Relaxed point defects in CaSrSiO4 (Pnma)

Each is one defect in a periodic cell, named by the atoms that it adds and removes. Nearby atoms may have rearranged, and its site needn't be the most stable one. Unless it was free, the lattice is the bulk crystal's, which may come from another functional.

O in place of one Si atom (Ca16O65Si15Sr16, charge -5, atomic moments summing to 0.8 μB), relaxed in r2SCAN:
112
Lattice="0 -7.0162 -10.171 0 7.0162 -10.171 11.7301 -7.0162 0" pbc="T T T"
O 1.762 -1.035 -19.977
O 7.579 -3.913 -19.285
Sr 9.366 -5.241 -17.909
Sr 2.658 -1.565 -17.837
Ca 5.865 -3.468 -17.727
O 9.872 -7.416 -16.722
O 0.424 -1.709 -16.722
O 6.793 -5.28 -16.49
O 0.727 1.845 -16.467
O 6.03 -1.519 -16.337
O 4.203 -3.285 -16.162
Si 4.702 -1.906 -15.421
O 3.407 -0.943 -15.375
Sr 3.282 -5.345 -15.35
Ca 0.062 0.137 -15.27
Ca 0.034 -3.441 -15.231
Sr 8.264 -1.73 -15.231
Si 6.889 -5.278 -14.871
O 7.686 -6.591 -14.27
O 7.639 -3.949 -14.289
O 5.415 -5.328 -14.112
O 10.828 -8.653 -13.954
O 5.215 -1.971 -13.873
O 1.825 -3.929 -13.784
O 11.305 -5.116 -13.742
O 1.816 3.274 -13.709
O 1.796 0.599 -13.597
Si 1.073 -5.226 -13.1
Si 1.082 1.964 -13.058
Sr 2.627 -1.657 -12.942
Ca 5.97 -7.065 -12.71
Sr 9.189 -5.221 -12.69
Ca 5.939 -0.056 -12.705
Ca 5.865 -3.634 -12.541
Si 10.385 -1.812 -12.442
Si 10.746 -8.641 -12.324
O 0.163 5.195 -11.864
O 9.909 -9.914 -11.757
O 9.578 -3.059 -11.787
O 9.691 -0.474 -11.803
O 9.998 -7.319 -11.688
O 0.505 -1.665 -11.625
O 1.101 -5.26 -11.493
O 7.049 -5.321 -11.451
O 6.454 -8.883 -11.35
O 1.031 2.005 -11.416
O 6.714 1.755 -11.34
O 4.328 -7.435 -11.2
O 4.001 -3.053 -11.191
O 6.29 -1.782 -11.191
O 4.076 -0.403 -11.204
Si 4.975 -8.806 -10.584
Si 4.762 -1.761 -10.556
Sr 3.311 1.774 -10.263
Ca 0.011 -3.558 -10.187
Ca 0.034 0.155 -10.208
Sr 8.497 -8.788 -10.029
Sr 8.411 -1.723 -10.028
Ca 0.42 3.944 -9.973
O 10.372 -12.225 -9.821
Sr 3.117 -5.672 -9.776
Si 7.039 -5.243 -9.829
Si 6.828 1.775 -9.711
O 5.515 -5.167 -9.294
O 7.755 -6.561 -9.155
O 7.751 -3.926 -9.145
O 7.56 0.437 -9.109
O 5.118 -8.821 -8.974
O 5.342 1.778 -8.978
O 10.792 -8.6 -8.869
O 4.828 -1.729 -8.922
O 1.816 -3.754 -8.817
O 10.605 -1.718 -8.807
O 11.356 -5.08 -8.74
O 1.782 0.442 -8.626
O 1.996 3.041 -8.46
Si 1.076 1.783 -7.973
Ca 5.77 -6.904 -7.735
Ca 5.735 -3.589 -7.668
Sr 2.514 -1.755 -7.689
O 3.698 -6.352 -7.569
Ca 5.866 -0.011 -7.601
Sr 9.202 -5.175 -7.545
Si 10.651 -8.655 -7.25
Si 10.637 -1.703 -7.186
O 9.839 -9.982 -6.733
O 9.861 -7.357 -6.612
O 9.918 -3.036 -6.515
O 0.389 -1.629 -6.489
O 6.9 -5.218 -6.313
O 0.894 1.72 -6.349
O 6.332 -1.806 -6.214
O 4.053 -3.072 -6.104
O 4.092 -0.451 -6.104
Sr 3.143 -5.392 -5.466
Si 4.838 -1.782 -5.482
Ca 11.723 -10.48 -5.127
Ca 11.567 -6.985 -4.977
Sr 8.438 -1.773 -4.919
Si 6.93 -5.272 -4.68
O 7.71 -6.567 -4.043
O 5.402 -5.345 -4.041
O 7.633 -3.94 -4.006
O 10.45 -8.787 -3.903
O 4.953 -1.747 -3.863
O 11.26 -5.179 -3.554
O 1.745 0.434 -3.594
Ca 5.768 -3.568 -2.611
Sr 2.463 -1.603 -2.26
Sr 9.186 -5.176 -2.081
O 4.142 -3.082 -1.007
Ca 11.599 -6.991 -0.163

O in place of one Si atom (Ca16O65Si15Sr16, charge +1, atomic moments summing to 0.8 μB), loosely relaxed in r2SCAN:
112
Lattice="0 -7.0162 -10.171 0 7.0162 -10.171 11.7301 -7.0162 0" pbc="T T T"
O 7.62 -3.936 -19.284
Sr 2.601 -1.814 -17.861
Ca 5.838 -3.507 -17.79
Sr 9.074 -5.262 -17.627
O 9.999 -7.417 -16.804
O 0.491 -1.775 -16.684
O 1.126 1.755 -16.727
O 6.786 -5.263 -16.466
O 6.339 -1.765 -16.353
O 4.059 -3.064 -16.26
O 4.083 -0.438 -16.281
Si 4.845 -1.751 -15.643
Sr 3.288 -5.263 -15.367
Ca 0.011 -0.048 -15.253
Sr 8.451 -1.749 -15.133
Si 6.884 -5.263 -14.84
O 7.659 -6.581 -14.23
O 7.659 -3.944 -14.232
O 5.391 -5.262 -14.124
O 10.795 -8.731 -13.951
O 4.929 -1.746 -14.019
O 11.29 -5.263 -13.899
O 1.815 0.439 -13.802
O 1.815 3.068 -13.803
O 1.809 -3.944 -13.733
Si 1.052 1.754 -13.167
Si 1.061 -5.263 -13.093
Sr 2.589 -1.748 -12.851
Ca 5.875 -7.02 -12.701
Ca 5.876 -3.505 -12.702
Ca 5.899 -0.007 -12.684
Sr 9.167 -5.262 -12.61
Si 10.697 -8.73 -12.325
Si 10.697 -1.795 -12.325
O 9.905 -10.03 -11.724
O 9.964 -7.407 -11.687
O 9.964 -3.117 -11.685
O 9.904 -0.494 -11.725
O 0.467 -1.763 -11.616
O 0.467 5.271 -11.616
O 1.03 -5.263 -11.457
O 0.969 1.754 -11.542
O 6.809 -5.263 -11.381
O 6.8 1.753 -11.366
O 6.321 -8.753 -11.244
O 4.038 -7.452 -11.174
O 4.039 -3.075 -11.173
O 6.321 -1.773 -11.244
O 4.064 -0.443 -11.195
Si 4.817 -8.769 -10.556
Si 4.817 -1.757 -10.556
Sr 3.346 -5.263 -10.33
Sr 3.296 1.753 -10.302
Ca 11.671 -10.527 -10.234
Ca 0.024 0.01 -10.182
Ca 0.026 3.498 -10.182
Sr 8.456 -8.779 -10.036
Sr 8.456 -1.746 -10.036
Si 6.907 -5.263 -9.756
Si 6.873 1.753 -9.742
O 10.353 -12.278 -9.573
O 7.671 -6.581 -9.133
O 7.67 -3.943 -9.135
O 7.62 0.427 -9.112
O 5.406 -5.263 -9.042
O 5.372 1.754 -9.04
O 4.875 -8.758 -8.927
O 10.839 -8.779 -8.863
O 4.877 -1.768 -8.927
O 10.839 -1.745 -8.862
O 11.281 -5.262 -8.744
O 1.713 -6.432 -8.551
O 1.719 -4.094 -8.555
O 1.813 0.437 -8.642
O 1.814 3.068 -8.643
O 1.037 -5.263 -8.002
Si 1.04 1.753 -8.022
Sr 2.601 -1.698 -7.692
Ca 5.897 -7.019 -7.61
Ca 5.897 -3.507 -7.609
Ca 5.838 -0.002 -7.619
Sr 9.17 -5.262 -7.51
Si 10.729 -8.774 -7.239
Si 10.729 -1.75 -7.238
O 9.998 -10.123 -6.633
O 9.938 -7.477 -6.613
O 9.937 -3.047 -6.612
O 0.491 -1.735 -6.515
O 0.937 1.753 -6.395
O 6.844 -5.264 -6.279
O 6.339 -1.745 -6.182
O 4.083 -3.072 -6.109
O 4.059 -0.446 -6.092
Si 4.845 -1.758 -5.472
Sr 3.403 -5.263 -5.18
Ca 11.716 -7.005 -5.06
Ca 0.011 -3.463 -5.084
Ca 11.714 -3.522 -5.06
Sr 8.45 -1.76 -4.962
Si 6.95 -5.263 -4.65
O 7.707 -6.582 -4.025
O 7.707 -3.943 -4.027
O 5.449 -5.262 -3.939
O 10.795 -8.812 -3.78
O 4.928 -1.761 -3.848
O 11.278 -5.263 -3.591
O 1.809 0.434 -3.56
Sr 2.588 -1.762 -2.679
Ca 5.899 -3.501 -2.514
Sr 9.176 -5.262 -2.305
O 4.064 -3.068 -1.023
Ca 11.67 -7.013 -0.064

Sr in place of one O atom (Ca16O63Si16Sr17, charge +2), loosely relaxed in r2SCAN:
112
Lattice="0 -7.0162 -10.171 0 7.0162 -10.171 11.7301 -7.0162 0" pbc="T T T"
O 7.575 -3.944 -19.464
Sr 9.21 -5.262 -18.32
Sr 2.625 -1.773 -17.959
Ca 5.893 -3.507 -17.81
O 10.018 -7.307 -16.707
O 0.467 -1.783 -16.737
O 7.011 -5.263 -16.456
O 4.102 -3.105 -16.316
O 6.358 -1.781 -16.349
O 4.082 -0.464 -16.28
Si 4.845 -1.788 -15.668
Sr 3.24 -5.262 -15.445
Sr 9.549 -5.263 -15.398
Ca 0.297 -0.176 -15.218
Sr 8.432 -1.697 -15.084
Si 6.852 -5.263 -14.824
O 7.713 -6.542 -14.195
O 5.371 -5.263 -14.179
O 7.713 -3.983 -14.196
O 10.825 -8.743 -13.952
O 4.913 -1.798 -14.042
O 11.328 -5.264 -13.91
O 1.781 -3.937 -13.81
O 1.877 0.445 -13.722
O 1.877 3.059 -13.722
Si 1.045 -5.262 -13.162
Si 1.083 1.753 -13.116
Sr 2.617 -1.802 -12.809
Ca 5.822 -0.009 -12.751
Ca 5.828 -7.018 -12.695
Ca 5.826 -3.507 -12.695
Si 10.735 -8.777 -12.32
Si 10.735 -1.748 -12.322
Sr 9.113 -5.263 -12.205
O 9.979 -10.096 -11.707
O 9.957 -7.463 -11.693
O 9.957 -3.061 -11.695
O 9.979 -0.428 -11.709
O 0.501 -1.734 -11.619
O 0.502 5.242 -11.621
O 1.034 -5.261 -11.537
O 0.895 1.753 -11.509
O 6.662 1.755 -11.471
O 6.758 -5.262 -11.379
O 6.337 -8.768 -11.316
O 6.336 -1.758 -11.316
O 4.084 -7.45 -11.176
O 4.083 -3.075 -11.175
O 4.071 -0.442 -11.184
Si 4.857 -8.775 -10.57
Si 4.856 -1.75 -10.57
Sr 3.258 1.754 -10.326
Ca 0.138 -7.01 -10.205
Sr 3.327 -5.262 -10.244
Ca 0.137 -3.515 -10.205
Ca 0.01 3.546 -10.151
Sr 8.441 -8.768 -10.099
Sr 8.441 -1.756 -10.1
Ca 0.009 -0.039 -10.149
Si 6.756 1.754 -9.862
Si 6.882 -5.262 -9.749
O 7.574 0.436 -9.292
O 7.693 -6.574 -9.179
O 7.692 -3.95 -9.18
O 5.417 -5.262 -9.003
O 5.332 1.755 -9.041
O 10.727 -8.898 -8.85
O 4.975 -8.777 -8.946
O 4.972 -1.747 -8.946
O 10.727 -1.629 -8.85
O 11.379 -12.279 -8.828
O 11.237 -5.261 -8.781
O 1.775 0.438 -8.666
O 1.775 3.07 -8.668
O 1.864 -6.591 -8.625
O 1.864 -3.934 -8.626
Si 1.002 1.755 -8.058
Si 1.101 -5.262 -7.929
Sr 2.624 -1.735 -7.787
Ca 5.905 -7.035 -7.613
Ca 5.906 -3.487 -7.614
Ca 5.89 0 -7.639
Sr 9.161 -5.262 -7.511
Si 10.683 -8.855 -7.228
Si 10.683 -1.67 -7.228
O 9.867 -7.563 -6.621
O 9.866 -2.961 -6.62
O 0.467 -1.726 -6.566
O 10.017 -10.233 -6.535
O 0.878 1.756 -6.435
O 6.864 -5.262 -6.312
O 6.356 -1.726 -6.178
O 4.082 -3.044 -6.108
O 4.1 -0.404 -6.146
Si 4.844 -1.72 -5.497
Sr 3.389 -5.262 -5.243
Ca 11.686 -6.987 -5.121
Ca 11.685 -3.535 -5.119
Ca 0.297 -3.336 -5.048
Sr 8.432 -1.811 -4.914
Si 6.929 -5.262 -4.685
O 7.679 -6.576 -4.045
O 5.418 -5.262 -4.017
O 7.679 -3.947 -4.045
O 4.912 -1.709 -3.872
O 10.828 -8.798 -3.783
O 11.252 -5.261 -3.656
O 1.782 0.429 -3.638
Ca 5.819 -3.497 -2.581
Sr 2.618 -1.708 -2.639
Sr 9.148 -5.262 -2.401
O 4.071 -3.066 -1.012

Sr in place of one O atom (Ca16O63Si16Sr17, charge +4), relaxed in r2SCAN:
112
Lattice="0 -7.0162 -10.171 0 7.0162 -10.171 11.7301 -7.0162 0" pbc="T T T"
O 7.655 -3.949 -19.208
Sr 2.572 -1.977 -17.892
Ca 5.826 -3.513 -17.75
Sr 8.989 -5.424 -17.629
O 9.931 -7.477 -16.764
O 0.486 -1.724 -16.702
O 1.027 1.742 -16.571
O 6.703 -5.291 -16.457
O 4.038 -0.278 -16.423
O 6.286 -1.712 -16.339
O 3.99 -2.96 -16.224
Si 4.774 -1.614 -15.684
Sr 3.27 -5.315 -15.423
Ca 11.682 -7.014 -15.225
Ca 0.004 -3.503 -15.241
Sr 8.373 -1.723 -15.045
Si 6.828 -5.285 -14.835
Sr 3.373 1.669 -14.815
O 7.624 -3.953 -14.279
O 7.623 -6.59 -14.233
O 5.337 -5.274 -14.093
O 4.847 -1.523 -14.065
O 10.753 -8.774 -13.971
O 11.208 -5.209 -13.811
O 1.895 -4.014 -13.654
O 1.684 0.411 -13.634
O 1.786 3.033 -13.588
Si 1.065 -5.323 -13.114
Si 0.924 1.735 -13.022
Ca 5.9 -7.144 -12.786
Ca 5.891 -3.389 -12.821
Sr 2.579 -1.732 -12.834
Sr 9.091 -5.278 -12.565
Ca 5.983 0.054 -12.642
Si 10.677 -8.761 -12.347
Si 10.635 -1.773 -12.317
O 9.934 -10.086 -11.704
O 9.917 -7.454 -11.707
O 9.861 -3.079 -11.7
O 0.46 -1.764 -11.672
O 9.876 -0.443 -11.705
O 0.404 5.249 -11.615
O 1.049 -5.375 -11.467
O 6.532 -5.256 -11.436
O 0.849 1.758 -11.417
O 6.368 -1.744 -11.302
O 6.872 1.793 -11.337
O 6.356 -8.778 -11.234
O 4.062 -7.52 -11.171
Sr 3.576 -5.232 -11.21
O 4.083 -2.979 -11.247
O 4.125 -0.371 -11.184
Si 4.878 -1.7 -10.587
Si 4.857 -8.823 -10.541
Ca 0.046 -3.558 -10.375
Ca 11.575 -0.006 -10.258
Sr 3.267 1.771 -10.285
Ca 11.642 -3.526 -10.156
Ca 0.014 -0.016 -10.217
Sr 8.489 -8.808 -10.039
Sr 8.427 -1.749 -10.036
Si 6.779 -5.27 -9.832
Si 6.88 1.77 -9.713
O 7.58 -6.582 -9.253
O 7.623 -3.992 -9.241
O 7.609 0.418 -9.099
O 5.271 -5.247 -9.047
O 4.957 -1.782 -8.96
O 5.372 1.774 -9.03
O 4.881 -8.781 -8.912
O 10.987 -8.821 -8.943
O 10.815 -1.711 -8.862
O 11.193 -12.412 -8.75
O 11.218 -5.325 -8.728
O 1.788 0.463 -8.668
O 1.725 3.061 -8.652
O 1.501 -3.81 -8.512
Si 0.98 1.736 -8.027
Sr 2.614 -1.597 -7.857
Ca 6.027 -7.092 -7.669
Si 0.309 -4.56 -7.67
Sr 9.15 -5.323 -7.564
Sr 3.327 -5.12 -7.635
Ca 6.108 -3.434 -7.64
Ca 5.792 -0.013 -7.61
Si 10.97 -8.882 -7.339
Si 10.712 -1.76 -7.236
O 10.811 -10.575 -6.996
O 9.836 -7.937 -6.674
O 9.956 -3.102 -6.658
O 0.613 -1.649 -6.474
O 0.898 1.736 -6.397
O 6.874 -5.277 -6.329
O 4.086 -3.26 -6.223
O 6.295 -1.786 -6.163
O 3.995 -0.572 -6.106
Si 4.781 -1.887 -5.51
Ca 11.682 -7.01 -5.064
Sr 8.457 -1.76 -4.978
Ca 0.149 -3.393 -4.866
Si 6.996 -5.249 -4.7
O 7.764 -6.565 -4.08
O 7.747 -3.931 -4.084
O 5.535 -5.257 -3.928
O 4.828 -1.929 -3.885
O 10.719 -8.771 -3.777
O 11.299 -5.263 -3.61
O 1.818 0.379 -3.576
Sr 2.577 -1.793 -2.591
Ca 5.965 -3.513 -2.499
Sr 9.161 -5.235 -2.416
O 4.111 -3.117 -1.012

Sr in place of one O atom (Ca16O63Si16Sr17, charge -2), loosely relaxed in r2SCAN:
112
Lattice="0 -7.0162 -10.171 0 7.0162 -10.171 11.7301 -7.0162 0" pbc="T T T"
O 7.719 -3.965 -19.353
Ca 5.97 -3.539 -17.78
Sr 9.251 -5.249 -17.7
Sr 2.33 -2.124 -17.619
O 9.791 -7.454 -16.752
O 0.29 -1.745 -16.636
O 6.903 -5.286 -16.488
O 0.627 1.948 -16.499
O 4.175 -0.477 -16.417
O 4.141 -3.144 -16.267
O 6.388 -1.832 -16.292
Si 4.856 -1.785 -15.677
Ca 11.641 -6.931 -15.253
Sr 3.281 -5.301 -15.313
Ca 11.656 -3.437 -15.173
Sr 8.452 -1.755 -15.075
Si 6.954 -5.255 -14.864
O 7.686 -6.57 -14.2
O 5.441 -5.232 -14.187
O 7.71 -3.944 -14.226
O 4.872 -1.699 -14.056
O 10.738 -8.762 -13.92
O 1.768 0.482 -13.754
O 11.257 -5.214 -13.728
O 1.758 -3.969 -13.677
O 1.796 3.132 -13.689
Si 0.934 -5.285 -13.126
Si 1.045 1.802 -13.079
Sr 2.525 -1.688 -12.881
Ca 5.91 -3.44 -12.763
Ca 5.842 0.051 -12.759
Ca 5.89 -6.978 -12.731
Sr 9.158 -5.272 -12.541
Si 10.686 -8.793 -12.294
Si 10.581 -1.753 -12.318
O 9.914 -10.102 -11.672
O 9.948 -7.463 -11.664
O 9.84 -3.075 -11.682
O 9.846 -0.437 -11.67
O 0.352 5.23 -11.689
O 0.457 -1.803 -11.6
O 0.778 -5.271 -11.513
O 6.437 -8.774 -11.379
O 6.81 -5.192 -11.429
O 1.008 1.767 -11.449
O 6.801 1.754 -11.407
O 4.074 -2.954 -11.297
O 6.319 -1.682 -11.309
O 4.068 -0.351 -11.224
O 4.262 -7.374 -11.073
Sr 3.138 -5 -10.809
Si 5.001 -8.77 -10.568
Si 4.826 -1.667 -10.602
Sr 3.323 1.782 -10.26
Ca 0.022 -0.025 -10.187
Ca 11.675 -10.589 -10.09
Sr 8.457 -8.778 -10.059
Ca 0.072 3.563 -10.145
Ca 0.017 6.934 -10.128
Sr 8.398 -1.742 -10.049
Si 6.904 -5.22 -9.808
Si 6.921 1.744 -9.781
O 7.746 -6.512 -9.229
O 5.411 -5.295 -9.097
O 7.603 -3.895 -9.14
O 7.668 0.428 -9.15
O 4.894 -1.731 -8.976
O 5.435 1.764 -9.049
O 10.738 -8.776 -8.856
O 5.218 -8.746 -8.943
O 11.292 -5.289 -8.753
O 1.844 -4.023 -8.774
O 10.638 -1.817 -8.816
O 11.353 -12.379 -8.727
Sr 3.681 -6.825 -8.588
O 1.775 0.329 -8.625
O 1.839 2.938 -8.621
Si 1.034 1.652 -8.008
Si 1.151 -5.37 -7.9
Sr 2.527 -1.847 -7.741
Sr 9.215 -5.177 -7.58
Ca 5.797 -3.518 -7.622
Ca 5.881 -0.004 -7.615
Ca 6.356 -7.07 -7.475
Si 10.625 -8.748 -7.232
Si 10.542 -1.755 -7.197
O 9.845 -10.039 -6.593
O 9.863 -7.41 -6.636
O 9.819 -3.074 -6.536
O 0.393 -1.731 -6.524
O 0.925 1.739 -6.383
O 6.96 -5.191 -6.324
O 6.277 -1.763 -6.161
O 4.016 -3.051 -6.072
O 4.042 -0.415 -6.121
Si 4.774 -1.729 -5.46
Sr 3.228 -5.241 -5.217
Ca 11.677 -7.024 -5.094
Ca 11.636 -3.491 -5.042
Sr 8.378 -1.744 -4.916
Si 6.955 -5.223 -4.696
O 7.671 -6.562 -4.071
O 5.421 -5.236 -4.078
O 7.681 -3.925 -4.008
O 10.65 -8.719 -3.773
O 4.858 -1.702 -3.832
O 11.195 -5.274 -3.697
O 1.731 0.412 -3.531
Ca 5.843 -3.506 -2.589
Sr 9.143 -5.268 -2.37
Sr 2.552 -1.718 -2.428
O 4.195 -3.053 -0.98

Sr in place of one O atom (Ca16O63Si16Sr17, charge +3, atomic moments summing to 0.2 μB), relaxed in r2SCAN:
112
Lattice="0 -7.0162 -10.171 0 7.0162 -10.171 11.7301 -7.0162 0" pbc="T T T"
O 7.643 -3.96 -19.227
Sr 2.567 -1.923 -17.957
Ca 5.813 -3.508 -17.768
Sr 8.978 -5.431 -17.642
O 9.926 -7.478 -16.767
O 0.481 -1.727 -16.709
O 0.958 1.781 -16.55
O 6.714 -5.283 -16.475
O 4.051 -0.284 -16.391
O 6.291 -1.721 -16.339
O 3.993 -2.966 -16.249
Si 4.775 -1.634 -15.682
Sr 3.27 -5.3 -15.419
Ca 0.009 -3.49 -15.265
Ca 11.691 -7.008 -15.239
Sr 8.371 -1.729 -15.032
Si 6.844 -5.284 -14.853
Sr 3.39 1.731 -14.853
O 7.655 -6.584 -14.261
O 7.623 -3.952 -14.275
O 5.354 -5.295 -14.12
O 4.854 -1.574 -14.06
O 10.754 -8.758 -13.974
O 11.224 -5.209 -13.803
O 1.855 -3.982 -13.717
O 1.716 0.426 -13.656
O 1.794 3.05 -13.591
Si 1.035 -5.285 -13.146
Si 0.948 1.739 -13.032
Ca 5.932 -7.138 -12.794
Ca 5.854 -3.447 -12.796
Sr 2.577 -1.744 -12.842
Sr 9.099 -5.259 -12.566
Ca 5.963 0.019 -12.639
Si 10.675 -8.747 -12.351
Si 10.663 -1.739 -12.288
O 9.926 -10.069 -11.711
O 9.918 -7.438 -11.708
O 9.88 -3.057 -11.694
O 0.457 -1.75 -11.674
O 9.929 -0.415 -11.65
O 0.438 5.247 -11.612
O 0.988 -5.306 -11.511
O 6.597 -5.266 -11.427
O 0.874 1.753 -11.424
O 6.408 -8.808 -11.267
O 4.164 -7.528 -11.278
O 6.349 -1.781 -11.295
O 6.855 1.763 -11.342
O 4.06 -3.032 -11.231
O 4.106 -0.411 -11.185
Sr 3.474 -5.318 -11.043
Si 4.904 -8.822 -10.578
Si 4.856 -1.744 -10.583
Ca 0.028 -3.542 -10.363
Sr 3.274 1.763 -10.298
Ca 0.004 -7.016 -10.169
Ca 11.665 -3.515 -10.158
Ca 0.014 -0.008 -10.217
Sr 8.49 -8.803 -10.03
Sr 8.439 -1.745 -10.037
Si 6.795 -5.273 -9.816
Si 6.867 1.756 -9.717
O 7.597 -6.582 -9.23
O 7.624 -3.987 -9.213
O 7.589 0.404 -9.099
O 5.287 -5.26 -9.037
O 4.938 -1.796 -8.956
O 5.36 1.762 -9.031
O 4.939 -8.773 -8.95
O 10.953 -8.791 -8.932
O 10.792 -1.732 -8.862
O 11.126 -12.344 -8.762
O 11.229 -5.317 -8.734
O 1.795 0.454 -8.674
O 1.743 3.055 -8.664
O 1.454 -3.758 -8.479
Si 0.995 1.735 -8.035
Sr 2.612 -1.617 -7.832
Ca 6.022 -7.089 -7.661
Sr 3.215 -5.267 -7.692
Si 0.261 -4.528 -7.666
Sr 9.154 -5.313 -7.56
Ca 6.054 -3.469 -7.632
Ca 5.788 -0.025 -7.612
Si 10.945 -8.858 -7.326
Si 10.707 -1.763 -7.239
O 10.76 -10.539 -6.972
O 9.824 -7.898 -6.655
O 9.95 -3.101 -6.648
O 0.595 -1.634 -6.469
O 0.907 1.734 -6.408
O 6.894 -5.295 -6.308
O 4.073 -3.253 -6.212
O 6.297 -1.797 -6.172
O 4.005 -0.566 -6.094
Si 4.784 -1.892 -5.51
Ca 11.672 -6.997 -5.064
Sr 8.458 -1.776 -4.981
Ca 0.132 -3.378 -4.854
Si 7.007 -5.271 -4.68
O 7.754 -3.95 -4.067
O 7.766 -6.583 -4.044
O 5.537 -5.28 -3.922
O 4.848 -1.94 -3.887
O 10.721 -8.741 -3.754
O 11.271 -5.243 -3.654
O 1.799 0.406 -3.576
Sr 2.597 -1.771 -2.593
Ca 5.976 -3.53 -2.506
Sr 9.182 -5.25 -2.378
O 4.136 -3.121 -1.019

Ca in place of one O atom (Ca17O63Si16Sr16, charge +2), loosely relaxed in r2SCAN:
112
Lattice="0 -7.0162 -10.171 0 7.0162 -10.171 11.7301 -7.0162 0" pbc="T T T"
Ca 0.039 0.003 -20.288
O 7.663 -3.929 -19.331
Sr 2.725 -2.009 -18.361
Ca 5.949 -3.492 -17.788
Sr 9.159 -5.239 -17.739
O 9.849 -7.486 -16.796
O 0.428 -1.696 -16.599
O 6.89 -5.228 -16.497
O 3.996 -2.984 -16.403
O 6.3 -1.715 -16.353
O 4.049 -0.356 -16.265
Ca 1.857 -0.123 -16.251
Si 4.797 -1.732 -15.688
Sr 3.3 -5.224 -15.391
Sr 8.452 -1.752 -15.146
Ca 10.938 -7.03 -14.857
Si 6.977 -5.254 -14.873
O 7.796 -6.561 -14.267
O 5.46 -5.291 -14.203
O 7.686 -3.926 -14.204
O 4.824 -1.771 -14.066
O 1.549 0.407 -14.044
O 10.595 -8.986 -13.903
O 11.165 -5.115 -13.784
O 1.801 3.05 -13.79
O 1.812 -3.945 -13.742
Si 0.98 1.747 -13.215
Si 1.067 -5.275 -13.107
Ca 5.897 -7.007 -12.753
Ca 5.829 -3.519 -12.751
Sr 2.549 -1.778 -12.802
Ca 5.908 -0.036 -12.713
Sr 9.071 -5.183 -12.457
Si 10.609 -8.875 -12.277
Si 10.724 -1.718 -12.281
O 9.91 -7.476 -11.767
O 9.939 -3.03 -11.67
O 0.413 -1.817 -11.665
O 9.874 -10.142 -11.56
O 9.985 -0.408 -11.624
O 1.016 1.632 -11.601
O 0.499 5.253 -11.579
O 1.004 -5.291 -11.478
O 6.762 -5.255 -11.397
O 6.814 1.741 -11.399
O 6.379 -8.74 -11.323
O 6.337 -1.784 -11.3
O 4.078 -0.448 -11.254
O 4.097 -7.435 -11.188
O 4.055 -3.075 -11.21
Si 4.903 -8.739 -10.597
Si 4.837 -1.76 -10.599
Sr 3.308 -5.238 -10.272
Sr 3.312 1.702 -10.339
Ca 11.726 -7.062 -10.236
Ca 11.696 -3.56 -10.22
Ca 0.014 -3.534 -10.161
Sr 8.436 -8.753 -9.998
Sr 8.443 -1.723 -10.041
Si 6.88 -5.242 -9.772
Si 6.893 1.769 -9.776
O 7.653 -6.555 -9.152
O 7.669 -3.928 -9.173
O 7.653 0.452 -9.151
O 5.394 1.797 -9.066
O 5.028 -8.739 -8.968
O 5.396 -5.234 -9.039
O 4.912 -1.722 -8.975
O 10.795 -8.766 -8.868
O 11.237 -5.315 -8.801
O 10.855 -1.773 -8.828
O 1.764 2.984 -8.762
O 11.302 -12.275 -8.719
O 1.827 -3.93 -8.693
O 1.774 0.386 -8.72
O 1.82 -6.61 -8.387
Si 1.001 1.686 -8.089
Si 1.035 -5.158 -7.907
Sr 2.571 -1.73 -7.782
Ca 5.881 -3.451 -7.677
Ca 5.863 0.046 -7.653
Ca 5.899 -6.97 -7.621
Sr 9.157 -5.269 -7.532
Si 10.703 -8.752 -7.244
Si 10.683 -1.762 -7.215
O 9.938 -10.073 -6.614
O 9.932 -7.44 -6.619
O 9.953 -3.097 -6.605
O 0.468 -1.738 -6.526
O 0.946 1.745 -6.464
O 6.794 -5.22 -6.279
O 4.075 -2.984 -6.175
O 6.318 -1.703 -6.24
O 4.07 -0.369 -6.122
Si 4.835 -1.681 -5.517
Ca 11.676 -10.427 -5.066
Sr 3.503 -4.943 -5.062
Ca 11.72 -3.562 -5.085
Ca 0.009 0.021 -5.097
Sr 8.327 -1.871 -5.018
Si 6.94 -5.275 -4.658
O 7.687 -6.604 -4.063
O 7.7 -3.971 -4.022
O 5.456 -5.262 -3.907
O 4.929 -1.772 -3.892
O 10.796 -8.723 -3.739
O 11.291 -5.274 -3.626
O 1.832 0.438 -3.589
Sr 2.594 -1.718 -2.65
Ca 5.94 -3.51 -2.495
Sr 9.183 -5.287 -2.391
O 4.091 -3.044 -0.978
